Relaxed structures: P42/nmc HfO2(100) on Fd-3m Ca2Ta2O7(110)

4 cells of HfO2(100) on 1 of Ca2Ta2O7(110), with [010] along [1-10]; the film is strained by +3.3% and +1.0% in the plane and −1.7% along its normal. The learned potential PET-MAD placed the film on the substrate, for up to three pairs of terminations. DFT then relaxed up to 6 Å on each side of the interface, with the rest of the substrate held and the rest of the film rigid, and the same atoms of each slab alone.

The interface (20 Ca, 44 Hf, 158 O and 20 Ta atoms), relaxed in r2SCAN+rVV10:
242
Lattice="7.3624 0 0 0 10.412 0 0 0 51.2" pbc="T T F"
O 1.496 2.85 6.529
O 5.858 2.854 6.532
Ta 7.36 3.796 7.028
Ca 3.674 3.957 7.038
O 1.374 5.404 7.287
O 5.997 5.409 7.286
O 3.683 6.171 8.446
Ca 1.878 1.303 8.65
Ca 5.479 1.301 8.653
O 3.678 2.781 8.796
O 7.361 3.283 8.828
Ta 1.757 6.418 8.841
Ta 5.605 6.418 8.842
O 0.001 7.269 8.755
O 3.68 10.106 8.785
O 7.361 0.306 8.981
O 2.258 7.916 9.996
O 5.108 7.92 9.998
O 1.47 5.216 10.225
O 5.891 5.217 10.226
Ta 3.681 9.238 10.403
Ca 0 9.182 10.535
Ta 0 3.818 10.702
Ca 3.681 3.782 10.758
O 1.455 2.666 11.047
O 5.905 2.667 11.047
O 2.255 0.044 11.064
O 5.104 0.046 11.065
O 0 0.595 12.46
Ta 1.841 1.302 12.46
Ta 5.522 1.302 12.46
O 3.681 2.008 12.46
O 0 4.611 12.46
O 3.681 5.206 12.46
Ca 1.841 6.508 12.46
Ca 5.522 6.508 12.46
O 0 7.809 12.46
O 3.681 8.404 12.46
O 2.261 0 13.879
O 5.101 0 13.879
O 1.42 2.603 13.879
O 5.943 2.603 13.879
Ta 0 3.905 14.3
Ca 3.681 3.905 14.3
Ca 0 9.111 14.3
Ta 3.681 9.111 14.3
O 1.42 5.206 14.721
O 5.943 5.206 14.721
O 2.261 7.809 14.721
O 5.101 7.809 14.721
O 0 0 16.141
Ca 1.841 1.302 16.141
Ca 5.522 1.302 16.141
O 3.681 2.603 16.141
O 0 3.198 16.141
O 3.681 5.801 16.141
Ta 1.841 6.508 16.141
Ta 5.522 6.508 16.141
O 0 7.214 16.141
O 3.681 9.817 16.141
O 1.42 5.206 17.561
O 5.943 5.206 17.561
O 2.261 7.809 17.561
O 5.101 7.809 17.561
Ta 0 3.905 17.981
Ca 3.681 3.905 17.981
Ca 0 9.111 17.981
Ta 3.681 9.111 17.981
O 2.261 0 18.402
O 5.101 0 18.402
O 1.42 2.603 18.402
O 5.943 2.603 18.402
Ca 1.899 6.59 19.721
O 0 0.617 19.78
Ta 1.845 1.293 19.819
Ta 5.524 1.259 19.787
O 3.689 2.02 19.827
O 7.347 4.652 19.815
O 3.71 5.246 19.779
Ca 5.489 6.626 19.825
O 0.028 7.83 19.841
O 3.677 8.435 19.829
O 1.386 2.609 21.226
O 2.243 10.394 21.205
O 5.134 10.405 21.208
O 5.932 2.603 21.258
Ca 3.732 3.915 21.567
Ta 7.279 3.9 21.586
Ca 0.037 9.1 21.759
O 1.525 5.187 21.944
Ta 3.693 9.229 21.853
O 5.956 5.194 22.146
O 5.12 7.848 22.191
O 2.312 7.861 22.31
O 0.001 0.231 23.27
Ca 5.466 1.213 23.348
Ca 1.85 1.313 23.326
Ta 1.847 6.336 23.338
O 3.698 2.664 23.403
O 0.162 3.469 23.517
O 3.719 5.79 23.531
O 0.065 7.084 23.464
O 3.684 10.073 23.463
Ta 5.553 6.604 23.579
O 1.593 5.561 25.136
O 5.21 7.651 25.103
Ca 3.661 3.832 25.175
O 5.898 5.165 25.16
Ta 7.271 3.678 25.371
O 1.394 2.411 25.66
O 5.92 2.405 25.691
Hf 5.245 6.646 26.804
O 3.611 0.051 26.997
O 3.682 5.246 27.008
O 3.358 7.689 26.986
O 7.27 0.263 27.148
O 0.297 4.54 27.059
O 7.32 7.411 27.094
Hf 1.865 1.187 27.23
Hf 1.784 6.294 27.155
Hf 5.337 1.151 27.288
O 3.626 2.534 27.313
Hf 7.289 8.977 28.535
O 5.34 7.682 28.62
Hf 3.544 8.984 28.57
O 1.406 2.366 28.748
Hf 3.827 4.002 28.721
O 5.73 2.469 28.77
O 5.572 5.083 28.791
O 1.727 7.627 28.841
O 1.78 10.129 28.829
O 1.916 5.039 28.898
O 5.398 10.175 28.862
Hf 0.007 4.064 29.029
O 3.591 3.007 30.476
O 7.361 5.609 30.535
Hf 5.516 6.693 30.497
O 3.631 8.186 30.52
O 7.129 8.241 30.466
Hf 1.76 1.349 30.592
Hf 5.485 1.319 30.605
O 3.716 5.632 30.593
Hf 1.931 6.584 30.582
O 7.308 0.415 30.679
O 3.615 0.456 30.675
O 7.315 2.944 30.672
O 1.787 2.441 32.302
O 5.468 2.441 32.302
Hf 3.629 4.051 32.302
Hf 7.31 4.051 32.302
O 1.787 5.028 32.302
O 5.468 5.028 32.302
O 1.787 7.647 32.302
O 5.468 7.647 32.302
Hf 3.629 9.257 32.302
Hf 7.31 9.257 32.302
O 1.787 10.234 32.302
O 5.468 10.234 32.302
O 3.627 0.426 34.053
O 7.308 0.426 34.053
Hf 1.785 1.403 34.054
Hf 5.466 1.403 34.054
O 3.627 3.013 34.054
O 7.309 3.013 34.054
O 3.627 5.632 34.053
O 7.308 5.632 34.053
Hf 1.785 6.609 34.054
Hf 5.466 6.609 34.054
O 3.627 8.219 34.054
O 7.309 8.219 34.054
O 1.787 2.441 35.804
O 5.468 2.441 35.804
Hf 3.629 4.051 35.804
Hf 7.31 4.051 35.804
O 1.787 5.028 35.804
O 5.468 5.028 35.804
O 1.787 7.647 35.804
O 5.468 7.647 35.804
Hf 3.629 9.257 35.804
Hf 7.31 9.257 35.804
O 1.787 10.234 35.804
O 5.468 10.234 35.804
O 3.627 0.426 37.555
O 7.308 0.426 37.555
Hf 1.785 1.403 37.556
Hf 5.466 1.403 37.556
O 3.627 3.013 37.556
O 7.309 3.013 37.556
O 3.627 5.632 37.555
O 7.308 5.632 37.555
Hf 1.785 6.609 37.556
Hf 5.466 6.609 37.556
O 3.627 8.219 37.556
O 7.309 8.219 37.556
O 1.787 2.441 39.306
O 5.468 2.441 39.306
Hf 3.629 4.051 39.307
Hf 7.31 4.051 39.307
O 1.787 5.028 39.306
O 5.468 5.028 39.306
O 1.787 7.647 39.306
O 5.468 7.647 39.306
Hf 3.629 9.257 39.307
Hf 7.31 9.257 39.307
O 1.787 10.234 39.306
O 5.468 10.234 39.306
O 3.62 0.461 40.925
O 7.301 0.461 40.925
O 3.62 5.667 40.925
O 7.301 5.667 40.925
Hf 1.772 1.341 40.952
Hf 5.453 1.341 40.952
Hf 1.772 6.547 40.952
Hf 5.453 6.547 40.952
O 3.645 3.036 41.107
O 7.326 3.036 41.107
O 3.645 8.242 41.107
O 7.326 8.242 41.107
O 1.798 2.228 42.839
O 5.479 2.228 42.839
O 1.798 7.434 42.839
O 5.479 7.434 42.839
O 1.788 4.771 42.865
O 5.47 4.771 42.865
O 1.788 9.977 42.865
O 5.47 9.977 42.865
Hf 3.633 3.595 43.126
Hf 7.314 3.595 43.126
Hf 3.633 8.801 43.126
Hf 7.314 8.801 43.126
Hf 1.787 0.933 44.353
Hf 5.469 0.933 44.353
Hf 1.787 6.139 44.353
Hf 5.469 6.139 44.353
O 3.639 2.245 44.626
O 7.321 2.245 44.626
O 3.639 7.451 44.626
O 7.321 7.451 44.626
O 3.629 5.03 44.667
O 7.31 5.03 44.667
O 3.629 10.236 44.667
O 7.31 10.236 44.667

The strained slab of P42/nmc HfO2(100) alone (44 Hf and 88 O atoms), relaxed in r2SCAN+rVV10:
132
Lattice="7.3624 0 0 0 10.412 0 0 0 32" pbc="T T F"
O 3.659 2.386 7.135
O 3.582 7.591 7.138
O 3.754 5.129 7.159
O 3.485 10.335 7.16
O 7.177 0.353 7.295
O 0.533 2.863 7.267
O 0.062 5.559 7.296
O 6.707 8.069 7.263
Hf 5.226 0.971 7.458
Hf 1.774 1.272 7.525
Hf 2.014 6.176 7.459
Hf 5.466 6.48 7.525
Hf 3.787 3.7 8.713
Hf 3.451 8.906 8.714
Hf 0.056 3.943 8.847
Hf 7.18 9.147 8.845
O 5.555 2.343 8.871
O 1.684 7.547 8.871
O 1.978 4.904 9.024
O 5.552 4.946 8.981
O 1.685 10.15 8.98
O 5.261 10.112 9.024
O 2.1 2.318 9.171
O 5.147 7.528 9.17
O 7.36 2.988 10.713
O 3.953 3.202 10.712
O 7.245 8.194 10.713
O 3.288 8.407 10.712
O 7.216 0.382 10.773
Hf 5.381 1.447 10.819
O 0.023 5.588 10.772
Hf 1.858 6.654 10.82
Hf 1.657 1.31 10.875
Hf 5.582 6.517 10.874
O 3.581 0.594 10.972
O 3.658 5.801 10.971
O 1.779 2.467 12.518
O 5.46 2.467 12.518
Hf 3.621 4.077 12.518
Hf 7.303 4.077 12.518
O 1.779 5.054 12.518
O 5.46 5.054 12.518
O 1.779 7.673 12.518
O 5.46 7.673 12.518
Hf 3.621 9.283 12.518
Hf 7.303 9.283 12.518
O 1.779 10.26 12.518
O 5.46 10.26 12.518
O 3.619 0.452 14.269
O 7.301 0.452 14.269
Hf 1.777 1.429 14.27
Hf 5.459 1.429 14.27
O 3.619 3.039 14.27
O 7.301 3.039 14.27
O 3.619 5.658 14.269
O 7.301 5.658 14.269
Hf 1.777 6.635 14.27
Hf 5.459 6.635 14.27
O 3.619 8.245 14.27
O 7.301 8.245 14.27
O 1.779 2.467 16.02
O 5.46 2.467 16.02
Hf 3.621 4.077 16.02
Hf 7.303 4.077 16.02
O 1.779 5.054 16.02
O 5.46 5.054 16.02
O 1.779 7.673 16.02
O 5.46 7.673 16.02
Hf 3.621 9.283 16.02
Hf 7.303 9.283 16.02
O 1.779 10.26 16.02
O 5.46 10.26 16.02
O 3.619 0.452 17.771
O 7.301 0.452 17.771
Hf 1.777 1.429 17.772
Hf 5.459 1.429 17.772
O 3.619 3.039 17.772
O 7.301 3.039 17.772
O 3.619 5.658 17.771
O 7.301 5.658 17.771
Hf 1.777 6.635 17.772
Hf 5.459 6.635 17.772
O 3.619 8.245 17.772
O 7.301 8.245 17.772
O 1.779 2.467 19.522
O 5.46 2.467 19.522
Hf 3.621 4.077 19.523
Hf 7.303 4.077 19.523
O 1.779 5.054 19.522
O 5.46 5.054 19.522
O 1.779 7.673 19.522
O 5.46 7.673 19.522
Hf 3.621 9.283 19.523
Hf 7.303 9.283 19.523
O 1.779 10.26 19.522
O 5.46 10.26 19.522
O 3.612 0.487 21.141
O 7.293 0.487 21.141
O 3.612 5.693 21.141
O 7.293 5.693 21.141
Hf 1.764 1.367 21.168
Hf 5.445 1.367 21.168
Hf 1.764 6.573 21.168
Hf 5.445 6.573 21.168
O 3.637 3.062 21.323
O 7.319 3.062 21.323
O 3.637 8.268 21.323
O 7.319 8.268 21.323
O 1.79 2.254 23.054
O 5.471 2.254 23.054
O 1.78 4.797 23.081
O 5.462 4.797 23.081
O 1.79 7.46 23.054
O 5.471 7.46 23.054
O 1.78 10.003 23.081
O 5.462 10.003 23.081
Hf 3.625 3.621 23.342
Hf 7.306 3.621 23.342
Hf 3.625 8.827 23.342
Hf 7.306 8.827 23.342
Hf 1.78 0.959 24.569
Hf 5.461 0.959 24.569
Hf 1.78 6.165 24.569
Hf 5.461 6.165 24.569
O 3.632 2.271 24.841
O 7.313 2.271 24.841
O 3.632 7.477 24.841
O 7.313 7.477 24.841
O 3.621 5.056 24.883
O 7.303 5.056 24.883
O 3.621 10.262 24.883
O 7.303 10.262 24.883
